Relaxed structures from a DFT study of these cases:
- interstitial H in WN (Pm-3m)
- a neutral N vacancy in WN (Pm-3m)
- H trapped at a vacancy of N in WN (Pm-3m)
- a neutral W vacancy in WN (Pm-3m)
- H trapped at a vacancy of W in WN (Pm-3m)
- H migration by the interstitial mechanism in WN (Pm-3m)

They can include metastable forms, forms that only their symmetry keeps from distorting, and reference structures, such as a clean host or a free molecule. Many lattices were held, and may come from another functional. Learned potentials proposed many of the starting structures, and made any amorphous part.

A supercell (1 H, 48 N and 48 W atoms), relaxed in r2SCAN:
97
Lattice="8.2168 0 8.2168 0 8.2168 8.2168 -8.2168 0 8.2168" pbc="T T T"
W -2.017 0.002 2.052
N -0.003 0 2.053
N -2.057 0.002 4.107
N 2.053 0.001 4.108
N -0.004 2.056 4.108
W 2.052 2.057 4.133
W -6.123 0.002 6.16
N -4.111 0.002 6.161
W -2.098 0 6.16
N -0.002 0.002 6.161
W 2.094 0.002 6.162
N 4.106 0.002 6.161
W 6.118 0 6.161
W -0.003 2.014 6.162
W -2.014 4.112 6.161
N -0.002 4.111 6.161
W 2.01 4.111 6.162
N -6.165 0 8.213
N -2.056 0.002 8.215
N 2.052 0.002 8.215
N 6.16 0.002 8.215
N -4.109 2.057 8.214
W -2.053 2.056 8.214
N -0.002 2.056 8.214
W 2.052 2.056 8.214
N 4.106 2.057 8.215
W 6.157 2.056 8.214
N -2.056 4.11 8.215
N 2.052 4.11 8.215
N -0.002 6.164 8.215
W 2.052 6.161 8.214
N -4.108 0.001 10.269
W -2.013 0 10.269
N -0.002 0.002 10.269
W 2.011 0.003 10.269
N 4.107 0.003 10.269
H -6.173 2.045 10.271
W -4.089 2.017 10.269
W 4.105 2.016 10.269
W -0.001 2.097 10.269
W -6.124 4.131 10.269
N -4.109 4.113 10.269
W -2.096 4.11 10.269
N -0.002 4.11 10.269
W 2.093 4.11 10.269
N 4.106 4.111 10.269
W 6.118 4.112 10.269
W -0.004 6.122 10.269
W 2.012 8.197 10.269
N -2.056 0.002 12.323
N 2.052 0.002 12.324
N -4.109 2.057 12.325
W -2.053 2.056 12.324
N -0.002 2.056 12.324
W 2.052 2.056 12.324
N 4.106 2.057 12.324
W 6.157 2.056 12.324
N -6.165 4.112 12.325
N -2.056 4.11 12.323
N 2.052 4.11 12.324
N 6.16 4.11 12.323
N -4.111 6.165 12.323
W -2.056 6.165 12.325
N -0.002 6.164 12.323
W 2.052 6.161 12.324
N 4.106 6.164 12.323
W 6.161 6.165 12.325
N -0.002 0.002 14.377
W -0.003 2.014 14.376
W -4.11 2.098 14.379
W 4.106 2.098 14.377
N -4.11 4.11 14.378
W -2.015 4.112 14.377
N -0.002 4.111 14.377
W 2.01 4.111 14.377
N 4.106 4.11 14.378
W -4.109 6.123 14.378
W 4.108 6.123 14.377
W -0.004 6.207 14.378
N -0.004 2.056 16.43
W 2.052 2.056 16.407
N -2.057 4.11 16.432
N 2.052 4.112 16.431
N -4.111 6.164 16.432
W -2.056 6.165 16.43
N -0.002 6.165 16.432
W 2.052 6.168 16.431
N 4.106 6.165 16.432
W 6.16 6.165 16.43
W -0.024 2.096 18.486
N -0.004 4.112 18.486
W -0.002 6.125 18.486
W -4.111 6.205 18.486
W 4.107 6.208 18.486
N -0.002 6.165 20.54
W 2.052 6.168 20.541
W -0.004 6.207 22.594

A supercell (1 H, 48 N and 48 W atoms), relaxed in r2SCAN:
97
Lattice="8.2168 0 8.2168 0 8.2168 8.2168 -8.2168 0 8.2168" pbc="T T T"
W 0 1.963 2.037
W -2.061 2.048 4.109
W 2.061 2.048 4.11
N 0 2.052 4.098
W -6.157 0.001 6.163
N -4.109 0.001 6.165
W -2.061 0.001 6.163
N 0 0 6.165
W 2.06 0.001 6.163
N 4.108 0.001 6.165
W 6.156 0.001 6.163
W 0 2.046 6.16
N 0 4.109 6.15
N -6.165 -0.001 8.219
N -2.052 0.002 8.218
N 2.052 0.002 8.219
N 6.165 -0.001 8.218
W -6.155 2.047 8.228
W 6.155 2.048 8.228
N -4.107 2.058 8.218
W -2.049 2.061 8.215
N 0 2.059 8.216
W 2.049 2.06 8.215
N 4.107 2.058 8.218
N -2.05 4.109 8.216
N 2.05 4.109 8.216
W -2.049 6.158 8.215
N 0 6.16 8.216
W 2.049 6.158 8.215
W -6.153 0 10.271
N -4.109 0.001 10.279
W -2.064 0.002 10.271
N 0 0.027 10.277
W 2.064 0.002 10.271
N 4.108 0.001 10.278
W 6.153 0 10.271
W -4.107 2.039 10.271
W 4.107 2.039 10.271
W 0 2.067 10.274
W -6.066 4.109 10.254
N -4.082 4.109 10.277
W -2.048 4.109 10.274
N 0 4.109 10.276
W 2.048 4.109 10.274
N 4.082 4.109 10.277
W 6.066 4.109 10.254
W 0 6.151 10.274
N 0 8.192 10.277
N -2.053 0.004 12.326
N 2.053 0.004 12.326
N -4.106 2.057 12.326
W -2.052 2.058 12.334
N 0 2.059 12.33
W 2.051 2.058 12.334
N 4.106 2.057 12.326
N -6.16 4.109 12.315
N -2.049 4.109 12.33
N 2.049 4.109 12.33
N 6.16 4.109 12.315
W -6.156 6.17 12.326
N -4.106 6.162 12.326
W -2.052 6.161 12.334
N 0 6.159 12.33
W 2.051 6.161 12.334
N 4.105 6.162 12.326
W 6.155 6.171 12.326
N -2.053 8.215 12.326
N 2.053 8.215 12.326
N 0 0.002 14.382
W 0 2.05 14.384
W -4.108 2.058 14.38
W 4.108 2.058 14.38
W -6.163 4.109 14.377
N -4.108 4.109 14.382
W -2.051 4.109 14.384
N 0 4.109 14.392
W 2.05 4.109 14.384
N 4.107 4.109 14.382
W 6.163 4.109 14.377
W -4.108 6.16 14.38
W 0 6.169 14.384
W 4.108 6.16 14.38
N 0 2.068 16.448
N -2.04 4.109 16.448
N 2.04 4.109 16.448
N -4.11 6.161 16.435
W -2.062 6.171 16.445
N 0 6.15 16.448
W 2.062 6.171 16.445
N 4.11 6.161 16.435
W -4.11 6.179 18.488
W 4.11 6.179 18.488
W 0 6.255 18.471
N 0 4.109 18.646
H 0 4.109 19.675
N 0 6.167 20.532
W 0 6.172 22.594

A supercell (1 H, 47 N and 48 W atoms), relaxed in r2SCAN:
96
Lattice="8.2168 0 8.2168 0 8.2168 8.2168 -8.2168 0 8.2168" pbc="T T T"
H 0 0.002 2.048
N -2.039 -0.001 4.096
N 2.04 0 4.097
N 0.001 2.038 4.097
N -4.109 -0.001 6.162
W -2.058 0 6.167
N 0 -0.001 6.158
N 4.108 -0.001 6.163
W 6.159 0 6.16
W -4.108 2.057 6.163
W 0 2.056 6.168
W 4.109 2.056 6.163
W -2.055 4.108 6.163
N 0 4.108 6.163
W 2.055 4.108 6.163
W 0 6.16 6.159
N -6.177 0 8.23
N -2.051 -0.001 8.218
N 2.051 -0.001 8.218
W -6.166 2.05 8.247
N 0 2.05 8.218
W 6.167 2.05 8.247
N -4.11 2.052 8.218
W -2.052 2.052 8.208
W 2.052 2.051 8.208
N 4.11 2.052 8.218
N -2.053 4.109 8.218
N 2.052 4.109 8.218
W -2.05 6.166 8.247
N 0.001 6.177 8.23
W 2.05 6.166 8.247
W -6.044 0 10.272
N -4.086 -0.001 10.272
N 0 -0.001 10.272
W 2.042 0 10.272
N 4.088 0 10.272
W 0 2.042 10.272
W -4.12 2.071 10.271
W 4.119 2.071 10.272
W -6.144 4.097 10.272
N -4.108 4.108 10.272
W -2.073 4.118 10.272
N 0 4.086 10.272
W 2.072 4.119 10.272
N 4.108 4.108 10.272
W 6.144 4.096 10.272
W 0.001 6.044 10.272
W -4.096 6.145 10.272
W 4.098 6.144 10.272
N -2.051 -0.001 12.325
N 2.051 -0.001 12.325
W -6.166 2.049 12.297
N 0 2.05 12.326
W 6.167 2.05 12.297
N -4.11 2.052 12.325
W -2.052 2.051 12.336
W 2.052 2.051 12.335
N 4.11 2.052 12.325
N -6.164 4.106 12.325
N -2.052 4.109 12.325
N 2.052 4.11 12.325
N 6.165 4.106 12.325
W -6.165 6.164 12.336
N -4.106 6.164 12.325
W -2.05 6.166 12.297
N 0.001 6.176 12.314
W 2.05 6.166 12.297
N 4.107 6.163 12.325
W 6.165 6.164 12.335
N 0 0 14.384
W 0 2.056 14.377
N -4.109 4.108 14.38
W -2.055 4.108 14.38
N 0 4.108 14.38
W 2.055 4.108 14.38
N 4.108 4.108 14.38
W -4.109 6.16 14.38
W 0 6.16 14.384
W 4.108 6.159 14.38
W -6.159 8.216 14.376
W 2.058 8.216 14.384
N 0 2.038 16.447
N -2.053 4.106 16.435
N 2.053 4.106 16.435
N -4.11 6.163 16.435
W -2.052 6.165 16.425
N 0 6.165 16.435
W 2.052 6.164 16.425
N 4.11 6.164 16.435
N 6.178 8.216 16.447
W 0 2.172 18.488
N 0 4.129 18.489
W 0 6.173 18.488
W -2.041 8.215 18.489
W 6.046 8.215 18.488
N 0 6.165 20.542

A supercell (1 H, 48 N and 47 W atoms), relaxed in r2SCAN:
96
Lattice="8.2168 0 8.2168 0 8.2168 8.2168 -8.2168 0 8.2168" pbc="T T T"
N -0.017 0 2.028
W -0.038 1.981 2.059
N -2.076 0 4.114
N 2.051 0 4.146
W 2.053 1.948 4.145
N -0.001 2.03 4.11
N -4.115 0 6.159
W -2.063 0 6.16
N -0.006 0 6.187
W 2.064 0 6.232
N 4.115 0 6.19
W 0.004 2.042 6.16
W 4.098 2.052 6.16
W -2.048 4.109 6.167
N -0.002 4.104 6.159
N -6.227 0 8.204
N -2.04 0 8.214
N 2.049 0 8.243
N 6.152 -0.001 8.215
N -4.115 2.033 8.218
W -2.061 2.045 8.228
W 6.169 2.047 8.226
N -0.003 2.07 8.217
W 2.051 2.076 8.225
N 4.109 2.069 8.218
N -2.057 4.107 8.217
N 2.052 4.104 8.216
W -2.048 6.169 8.226
N 0.011 6.171 8.217
H -7.079 0 8.808
N -4.091 -0.001 10.272
W -1.993 0 10.279
N 0.018 0 10.269
W 2.046 0 10.276
N 4.09 0 10.268
W 6.118 0 10.285
W -4.087 1.946 10.275
W 0.008 2.097 10.271
W 4.095 2.075 10.27
W -6.152 4.043 10.297
N -4.113 4.089 10.271
W -2.068 4.109 10.265
N 0.001 4.128 10.271
N 4.104 4.127 10.271
W 6.149 4.107 10.265
W 2.064 4.173 10.297
W -4.122 6.14 10.27
W -0.038 6.235 10.275
N -2.031 0 12.331
N 2.037 0 12.314
N -4.11 2.031 12.328
W -2.066 2.055 12.314
N -0.003 2.07 12.325
W 2.05 2.078 12.32
N 4.107 2.067 12.327
W 6.172 2.057 12.314
N -6.167 4.086 12.324
N -2.057 4.109 12.327
N 2.051 4.13 12.324
N 6.16 4.108 12.327
W -6.166 6.139 12.32
N -4.109 6.149 12.327
W -2.045 6.159 12.314
N -0.001 6.186 12.327
N 4.107 6.185 12.328
W 6.151 6.161 12.314
W 2.053 6.268 12.362
W 2.074 -0.001 14.326
W -2.051 0 14.377
N 0.003 0 14.369
W 0.002 2.049 14.377
W 4.091 2.062 14.378
W -6.168 4.106 14.357
N -4.106 4.106 14.376
W -2.048 4.107 14.384
N -0.002 4.112 14.375
W 2.049 4.111 14.357
N 4.111 4.11 14.376
W -4.126 6.154 14.378
W 0.004 6.174 14.377
W 4.098 6.164 14.377
N 0.011 2.047 16.434
W 2.069 2.091 16.373
N -2.057 4.109 16.434
N 2.052 4.112 16.433
W -6.147 6.125 16.373
N -0.003 6.147 16.434
W 2.051 6.14 16.441
N 4.109 6.147 16.434
N -4.115 6.183 16.435
W -2.061 6.171 16.445
N 0.001 4.089 18.488
W 0.008 6.12 18.488
W -4.087 6.269 18.491
N -0.003 6.147 20.542
W 0.002 6.167 22.594

A supercell (1 H, 48 N and 47 W atoms), relaxed in r2SCAN:
96
Lattice="8.2168 0 8.2168 0 8.2168 8.2168 -8.2168 0 8.2168" pbc="T T T"
W -0.03 1.954 2.054
W -2.052 2.046 4.104
N -0.003 2.032 4.11
W 2.053 1.953 4.143
W -2.056 0.001 6.163
W 2.053 0.001 6.223
W 6.161 0.001 6.163
W -4.114 2.047 6.163
W 0.003 2.047 6.162
W 4.103 2.047 6.163
W -2.056 4.106 6.163
N -0.003 4.104 6.161
W 2.053 4.108 6.162
N 2.053 0 8.24
W -6.163 1.952 8.186
N -4.109 2.031 8.217
W -2.059 2.046 8.222
W 6.165 2.046 8.222
N -0.002 2.071 8.217
W 2.053 2.087 8.225
N 4.108 2.071 8.217
N -2.056 4.104 8.216
N 2.053 4.125 8.217
W -2.046 6.162 8.227
N -0.002 6.178 8.214
W -1.997 0.003 10.271
N 0.02 0.001 10.271
W 2.053 -0.001 10.271
N 4.085 -0.001 10.271
W 6.101 0.002 10.272
H -6.163 1.83 10.258
W -4.08 1.951 10.271
W 0.009 2.09 10.271
W 4.097 2.088 10.271
W -6.164 4.074 10.271
N -4.112 4.085 10.272
W -2.053 4.106 10.271
N 0 4.128 10.271
N 4.106 4.126 10.272
W 6.159 4.106 10.271
W 2.053 4.172 10.271
W -4.122 6.127 10.271
W -0.039 6.265 10.271
N -0.039 8.203 10.271
N 2.052 0 12.302
N -4.108 2.03 12.326
W -2.06 2.046 12.32
N -0.002 2.071 12.326
W 2.053 2.087 12.318
N 4.108 2.071 12.326
N -6.164 4.087 12.323
N -2.055 4.105 12.326
N 2.053 4.125 12.325
N 6.161 4.104 12.327
W -6.164 6.131 12.317
N -4.108 6.144 12.325
W -2.045 6.162 12.315
N -0.002 6.178 12.328
N 4.107 6.177 12.328
W 6.151 6.162 12.315
N -2.078 8.214 12.329
W 2.053 6.25 12.372
N 2.054 8.203 12.375
W 2.053 0.001 14.319
W 0.003 2.047 14.38
N -4.108 4.104 14.378
W -2.056 4.106 14.38
N -0.003 4.104 14.381
W 2.053 4.108 14.381
N 4.108 4.104 14.381
W -8.208 6.161 14.382
W -4.12 6.161 14.382
W 0.009 6.161 14.377
W 4.097 6.161 14.377
N -4.105 8.214 14.356
N -0.006 8.214 14.403
N 4.112 8.214 14.404
N -0.002 2.032 16.433
N -2.055 4.104 16.433
N 2.052 4.087 16.436
N -0.003 6.145 16.434
W 2.053 6.131 16.441
N 4.109 6.144 16.434
W -6.164 6.25 16.386
N -4.11 6.177 16.431
W -2.066 6.162 16.444
N -6.163 8.202 16.382
N -2.033 8.213 16.43
N 6.139 8.213 16.43
N 0.001 4.087 18.487
W 0.009 6.129 18.488
W -4.073 6.262 18.488
N -4.073 8.201 18.488
N -0.004 6.145 20.542
N -2.033 8.214 20.546
N -0.006 8.213 22.572

A supercell (1 H, 48 N and 47 W atoms), relaxed in r2SCAN:
96
Lattice="8.2168 0 8.2168 0 8.2168 8.2168 -8.2168 0 8.2168" pbc="T T T"
H -0.21 0.021 2.049
N -2.05 0.002 4.096
N 0 2.027 4.097
W 2.057 1.901 4.201
W 2.03 4.111 6.149
W 0 2.018 6.162
W -2.016 4.126 6.167
N 0.005 4.107 6.168
W -6.16 1.901 8.125
N 6.166 0.001 8.23
N -4.11 2.041 8.218
W -2.068 2.044 8.22
N -0.005 2.064 8.216
W 2.05 2.077 8.228
N 4.112 2.064 8.217
W 6.171 2.057 8.237
N -2.061 4.104 8.218
N 2.052 4.116 8.218
W -2.047 6.165 8.229
N 0.006 6.201 8.246
W -1.995 0.003 10.271
W 2.025 0.02 10.271
W 6.1 0.019 10.271
W -4.034 1.901 10.271
W 4.105 2.039 10.271
N -6.196 2.081 10.272
W 0.014 2.071 10.271
W 8.107 2.142 10.272
N -4.116 4.094 10.271
W -2.138 4.12 10.271
N -0.004 4.088 10.271
N 4.104 4.121 10.271
W 6.094 4.117 10.271
W 2.102 4.158 10.272
W -0.064 6.015 10.271
W -4.102 6.159 10.272
N -4.11 2.04 12.325
W -2.068 2.044 12.323
N -0.005 2.064 12.326
W 2.05 2.077 12.315
N 4.113 2.064 12.325
W 6.172 2.057 12.307
N -6.175 4.09 12.328
N -2.061 4.104 12.325
N 2.052 4.116 12.325
N 6.159 4.109 12.327
W -6.167 6.128 12.322
N -4.105 6.158 12.326
W -2.047 6.164 12.314
N 0.007 6.2 12.297
W 2.055 6.227 12.341
N 4.109 6.178 12.326
W 6.154 6.171 12.341
N 2.036 8.195 12.356
W -6.114 8.214 14.326
W 0.001 2.019 14.38
W -4.123 2.084 14.371
W 4.094 2.084 14.388
N -4.104 4.105 14.378
W -2.016 4.126 14.376
N 0.005 4.107 14.374
W 2.03 4.111 14.393
N 4.113 4.104 14.382
W -4.106 6.133 14.386
W 4.111 6.133 14.374
W -0.012 6.198 14.381
N -4.096 8.214 14.354
W -2.073 8.206 14.371
N 0 8.212 14.391
W 2.103 8.214 14.433
N 4.121 8.214 14.406
W 6.143 8.205 14.388
N 0 2.028 16.445
N -2.058 4.109 16.433
N 2.041 4.09 16.432
W 2.051 6.128 16.438
W -6.161 6.227 16.418
N -4.107 6.178 16.433
W -2.063 6.172 16.419
N -0.003 6.155 16.432
N 4.112 6.158 16.434
N -6.181 8.195 16.403
N -2.035 8.215 16.426
N 2.049 8.211 16.453
N -0.014 4.107 18.488
W 2.086 4.195 18.488
W -0.002 6.122 18.488
W -4.086 6.266 18.488
N -4.078 8.202 18.488
N 0.013 8.208 18.488
N 4.09 8.212 18.488
N -0.003 6.155 20.544
N -2.035 8.215 20.55
N 2.049 8.211 20.523
W -0.012 6.198 22.595
N 0 8.212 22.585
